Relaxed structures: amorphous Zn74Sn14In12 oxide

A learned potential made each cell by melting and quenching, and DFT then relaxed it at 0 K.

A cell of the glass, with its volume free (In6O55Sn6Zn34), relaxed in r2SCAN+rVV10:
101
Lattice="10.6944 0 0 0 10.6944 0 0 0 10.6944" pbc="T T T"
O 9.081 9.218 0.137
O 1.038 10.393 0.107
Sn 8.268 7.375 0.332
O 2.408 1.978 0.428
O 7.896 5.415 0.476
Zn 3.129 7.592 0.604
Zn 5.529 2.953 0.715
O 4.094 9.321 0.728
O 7.479 2.825 0.829
Zn 2.97 4.895 0.803
O 10.229 2.938 0.904
Sn 5.905 10.114 1.266
Zn 5.463 6.323 1.416
O 6.618 8.051 1.372
O 4.923 1.227 1.476
Zn 0.352 6.959 1.534
O 4.198 3.846 1.93
O 1.332 5.343 1.921
Zn 8.794 1.771 2.047
Zn 9.166 9.644 2.005
O 7.613 0.13 2.146
Zn 7.841 4.49 2.146
O 1.575 8.37 2.069
Zn 1.034 10.217 2.14
O 9.29 7.618 2.216
Sn 3.293 2.011 2.468
Zn 0.272 3.807 2.534
O 3.786 6.832 2.505
O 2.674 0.157 2.935
O 10.173 0.429 2.878
O 6.429 5.509 2.876
In 3.484 8.905 3.031
O 1.646 2.787 3.329
O 9.023 3.448 3.261
O 5.505 9.516 3.266
Zn 6.499 7.608 3.502
Zn 2.156 6.211 3.58
In 4.91 4.663 4.048
Zn 7.246 10.237 4.046
Zn 9.736 7.902 4.051
O 4.208 2.449 4.304
O 0.495 6.719 4.528
O 7.881 8.513 4.636
Zn 7.827 2.998 4.653
Zn 10.652 0.582 4.818
O 7.22 1.209 4.922
O 3.066 5.053 4.939
O 5.604 6.71 5.022
O 2.932 8.445 4.969
Zn 5.233 1.104 5.211
O 10.379 9.314 5.309
In 2.226 3.044 5.371
O 6.467 4.026 5.534
O 1.676 1.05 5.735
Zn 4.642 8.07 5.92
Zn 1.209 8.152 5.873
Zn 2.918 10.337 5.867
Zn 10.609 5.636 6.017
Zn 7.031 5.929 5.996
O 0.44 3.85 6.113
O 4.815 10.004 6.196
O 9.764 1.264 6.516
O 8.831 6.514 6.551
In 8.778 8.7 6.642
Zn 7.86 1.184 6.848
Zn 3.144 5.604 6.853
O 5.508 1.645 7.041
O 3.595 3.669 7.272
O 1.381 6.468 7.27
O 1.893 9.484 7.305
Zn 0.512 0.164 7.47
Zn 10.198 2.921 7.519
O 7.399 10.064 7.522
Sn 5.808 3.485 7.619
O 4.207 7.14 7.631
O 6.434 5.342 7.867
O 7.636 2.718 8.157
Zn 2.656 8.076 8.244
O 10.028 9.323 8.219
In 5.382 10.603 8.168
Zn 8.328 5.816 8.402
O 1.105 1.984 8.591
O 9.774 4.505 8.742
O 3.593 0.684 8.944
Zn 5.518 6.632 9.047
Sn 3.059 2.68 9.054
In 0.805 5.76 9.174
O 7.4 7.389 9.191
Zn 8.451 10.091 9.236
O 5 3.173 9.536
O 9.323 1.153 9.717
O 2.189 4.368 9.793
Zn 7.467 1.772 9.858
O 1.847 7.6 9.88
Zn 0.204 8.767 9.892
O 6.482 0.011 10.041
Sn 0.424 1.577 10.45
Zn 8.957 3.949 10.429
O 10.17 6.797 10.415
O 4.406 6.188 10.566
Zn 3.036 0.022 10.663

A cell of the glass, with its volume free (In6O55Sn6Zn34), relaxed in r2SCAN+rVV10:
101
Lattice="10.6761 0 0 0 10.6761 0 0 0 10.6761" pbc="T T T"
Zn 3.735 3.595 0.114
Zn 5.415 6.328 0.335
O 9.427 8.448 0.509
O 1.052 10.6 0.452
O 5.48 4.438 0.639
O 2.272 4.825 0.613
O 1.6 7.885 0.661
O 7.181 7.022 0.86
Zn 3.111 0.255 0.966
O 4.299 1.889 0.987
O 9.863 5.639 1.136
Zn 8.963 1.663 1.277
O 0.095 2.53 1.299
O 4.25 7.568 1.289
Sn 7.732 9.133 1.431
Zn 2.75 6.477 1.608
O 7.492 2.885 1.764
Zn 5.516 3.068 2.143
In 0.73 4.376 2.081
Zn 1.144 9.159 2.173
O 5.958 9.839 2.186
O 8.442 0.15 2.398
Zn 0.945 1.391 2.525
O 2.962 9.899 2.58
Zn 9.81 6.822 2.682
Zn 6.884 6.372 2.757
O 8.181 7.912 3.035
In 4.572 8.533 3.145
O 2.222 5.573 3.218
Zn 8.487 3.727 3.256
Zn 6.588 0.423 3.458
O 0.415 7.947 3.493
O 1.571 2.891 3.552
O 0.541 10.627 3.592
O 5.197 6.564 3.706
O 10.148 4.892 3.789
O 4.81 3.401 3.876
Zn 2.967 4.059 4.13
O 7.437 5.064 4.051
Zn 9.36 0.364 4.224
O 9.192 2.291 4.407
Zn 1.793 6.899 4.49
In 2.405 10.295 4.654
O 4.247 0.448 4.773
O 3.149 8.249 4.803
Zn 7.722 8.359 4.842
Zn 0.162 3.225 4.898
In 5.62 4.96 5.043
O 5.923 8.978 4.981
O 6.747 1.163 5.169
Zn 0.024 8.785 5.306
Zn 4.356 2.222 5.473
Zn 9.684 5.822 5.495
O 9.021 9.668 5.532
Zn 7.937 2.587 5.948
O 0.549 6.97 5.989
Zn 4.576 7.795 6.033
O 3.298 3.754 6.069
O 8.315 7.084 6.169
O 1.198 10.085 6.298
Sn 5.627 10.525 6.285
O 0.604 2.799 6.679
O 6.455 3.741 6.716
O 9.015 4.462 6.716
O 5.351 6.19 6.761
Zn 0.268 0.797 7.2
O 4.596 1.272 7.299
O 8.957 1.576 7.4
Zn 8.694 8.621 7.394
O 4.509 9.212 7.402
In 7.393 5.651 7.469
Zn 1.364 7.288 7.645
O 7.075 9.96 7.678
Sn 2.199 3.375 7.776
Zn 5.503 2.755 8.115
O 2.191 5.547 8.07
Zn 4.114 5.705 8.221
Zn 3.135 10.493 8.269
In 9.613 3.376 8.36
O 1.869 1.361 8.527
O 9.79 9.821 8.615
O 3.953 3.729 8.844
O 7.678 7.368 8.781
Zn 5.968 8.579 8.788
O 1.975 8.748 8.752
Sn 8.156 0.478 8.938
O 10.553 6.92 9.245
O 0.743 3.641 9.313
O 8.196 4.728 9.447
O 4.75 7.125 9.372
O 6.646 1.922 9.479
Zn 1.165 5.522 9.834
O 9.335 1.692 10.022
Sn 0.389 8.929 10.008
O 4.034 10.201 10.077
Zn 0.712 1.701 10.181
Sn 8.811 6.566 10.316
Zn 3.392 8.33 10.261
O 7.114 10.04 10.369
Zn 5.536 0.647 10.59
Zn 7.112 3.551 10.591

A cell of the glass, with its volume free (In6O54Sn6Zn33), relaxed in r2SCAN+rVV10:
99
Lattice="10.6355 0 0 0 10.6355 0 0 0 10.6355" pbc="T T T"
O 3.235 9.035 0.006
O 10.121 9.91 0.184
Zn 9.18 6.916 0.598
Zn 8.983 3.88 0.696
O 4.781 1.319 0.815
O 1.682 0.711 0.889
In 1.367 8.993 0.891
Zn 8.188 9.835 0.91
Zn 4.638 9.976 0.877
O 5.726 5.795 1.119
Zn 6.66 1.945 1.191
Zn 10.407 0.828 1.375
Zn 6.268 7.64 1.386
O 2.383 3.85 1.475
O 0.569 6.841 1.538
Zn 3.841 5.254 1.734
O 8.518 5.446 1.664
O 8.102 8.162 1.804
O 9.831 2.569 1.921
In 3.122 1.941 1.976
O 7.207 0.363 2.361
O 5.135 8.999 2.52
Zn 0.833 3.463 2.565
Zn 6.708 4.955 2.595
O 7.07 3.02 2.876
O 3.156 6.631 2.999
O 1.731 8.991 2.993
O 9.772 10.566 3.092
Zn 9.282 5.675 3.385
O 4.715 4.455 3.482
Sn 1.214 6.926 3.496
Zn 8.883 8.854 3.471
O 4.498 1.364 3.577
In 8.549 1.668 3.625
O 1.737 1.807 3.582
Zn 3.614 8.461 3.677
O 0.47 4.928 3.811
Sn 5.904 10.408 3.822
Zn 0.901 10.62 3.776
O 9.995 7.412 4.24
O 7.597 5.566 4.272
In 5.674 2.977 4.562
Zn 3.909 5.77 4.673
O 7.343 9.151 4.68
O 6.871 1.128 5.042
Zn 7.023 7.262 5.06
O 4.266 9.814 5.061
In 3.043 1.19 5.228
O 9.698 2.145 5.291
Zn 0.3 3.682 5.349
O 2.141 7.269 5.279
O 5.191 6.989 5.554
O 1.404 10.581 5.671
Zn 8.099 4.796 6.086
Zn 9.835 6.876 6.201
O 4.246 2.414 6.328
O 6.411 4.013 6.325
Zn 1.748 8.868 6.319
Zn 7.663 10.393 6.362
O 1.553 2.658 6.464
O 3.485 5.158 6.539
O 9.953 4.849 6.593
Zn 4.78 8.603 6.558
O 7.985 6.739 6.703
In 0.013 1.099 6.909
Zn 5.384 5.599 7.025
Zn 2.184 6.562 7.255
O 0.408 7.833 7.275
O 9.312 10.15 7.384
Zn 5.867 2.531 7.472
O 6.478 9.083 7.469
Sn 2.961 3.577 7.647
O 3.303 8.199 7.771
O 7.101 1.183 7.854
Zn 10.433 4.217 8.358
O 1.646 5.075 8.441
Zn 7.313 7.405 8.37
O 1.103 10.431 8.518
O 4.457 0.347 8.699
O 10.12 2.267 8.72
O 4.824 3.594 8.799
O 5.743 6.329 8.788
Sn 10.261 8.963 8.8
Zn 2.91 9.819 8.86
Sn 6.287 10.306 9.018
Zn 8.283 1.986 9.216
O 2.44 2.47 9.209
O 8.734 7.876 9.559
Zn 4.284 7.465 9.681
Zn 1.014 1.376 9.752
Zn 4.191 1.993 9.762
O 0.956 7.762 9.82
Zn 5.962 4.785 10.019
O 10.232 4.933 10.184
O 7.518 0.531 10.353
O 7.33 3.312 10.402
Sn 1.364 5.846 10.403
O 5.869 8.812 10.359
O 3.288 6.055 10.603

A cell of the glass, with its volume free (In6O55Sn6Zn34), relaxed in r2SCAN+rVV10:
101
Lattice="10.7072 0 0 0 10.7072 0 0 0 10.7072" pbc="T T T"
O 9.009 3.364 0.028
O 2.671 0.128 0.059
Zn 1.106 1.201 0.249
Zn 10.58 7.308 0.244
Zn 9.112 10.2 0.501
O 4.776 2.197 0.705
Zn 7.286 8.225 0.734
Zn 0.051 3.575 0.82
O 5.049 9.199 0.847
O 1.743 7.707 0.92
O 7.655 0.712 1.208
O 0.376 5.468 1.186
Zn 2.627 5.96 1.249
O 6.336 4.502 1.28
O 9.296 8.418 1.307
Zn 7.788 2.925 1.415
In 4.185 0.345 1.536
O 3.065 4.093 2.025
O 0.867 1.963 2.07
O 6.583 7.324 2.191
Sn 5.019 3.392 2.365
O 8.787 4.307 2.621
O 3.67 6.825 2.714
Zn 1.807 8.267 2.758
Sn 4.936 8.401 2.765
Zn 7.188 5.586 2.857
Sn 10.358 5.554 3.039
O 3.18 9.663 2.969
O 6.7 2.404 3.091
Zn 9.238 8.432 3.24
O 5.59 10.356 3.198
O 3.871 1.881 3.295
Sn 7.376 0.484 3.436
Sn 2.083 2.898 3.431
Zn 0.319 0.401 3.501
O 9.273 1.144 3.471
O 1.164 6.611 3.792
O 0.298 9.203 3.793
O 8.856 6.59 3.901
Zn 9.259 2.951 3.995
O 5.628 4.662 3.954
O 0.346 3.886 4.057
O 8.004 9.401 4.331
Zn 3.538 0.213 4.463
In 4.064 5.963 4.611
O 1.677 1.265 4.659
O 5.078 7.789 4.725
O 2.86 4.245 4.9
Zn 6.527 3.13 5.03
Zn 0.639 7.867 5.207
O 7.332 1.098 5.468
O 8.33 3.764 5.513
Zn 6.744 8.257 5.463
Zn 8.674 5.654 5.742
Zn 1.003 4.675 5.782
Zn 8.744 10.166 6.058
O 10.505 6.078 6.249
O 4.096 10.529 6.201
Zn 1.067 1.33 6.514
O 5.457 2.645 6.564
O 7.376 6.737 6.622
O 1.789 7.852 6.736
Zn 8.689 2.312 6.797
In 3.6 3.448 6.793
O 9.926 0.774 6.872
O 4.244 5.547 6.927
In 5.91 0.488 6.99
O 1.544 3.197 6.952
O 7.041 9.446 6.995
O 9.701 8.693 7.205
Zn 2.891 9.39 7.16
Zn 6.058 5.813 7.626
O 1.83 0.206 7.93
Sn 0.189 7.176 7.945
O 9.619 3.477 8.133
In 7.907 8.063 8.34
Zn 10.694 10.211 8.376
O 7.371 1.571 8.556
Zn 0.751 3.795 8.629
In 3.253 6.403 8.597
Zn 5.914 2.875 8.656
O 1.335 5.682 8.672
O 3.952 2.749 8.774
O 3.431 8.417 8.854
O 5.153 0.063 9.017
Zn 3.34 0.871 9.002
O 6.699 4.576 8.967
O 9.297 6.585 9.225
Zn 8.636 4.738 9.29
O 6.09 7.169 9.299
Zn 9.141 1.967 9.373
O 0.493 8.547 9.424
Zn 5.157 8.879 9.614
O 7.678 9.384 9.978
O 10.229 0.529 10.057
Zn 6.705 0.473 10.167
O 1.44 3.024 10.247
Zn 2.209 9.006 10.305
O 3.81 5.414 10.365
Zn 3.337 3.447 10.536
Zn 5.797 5.574 10.489
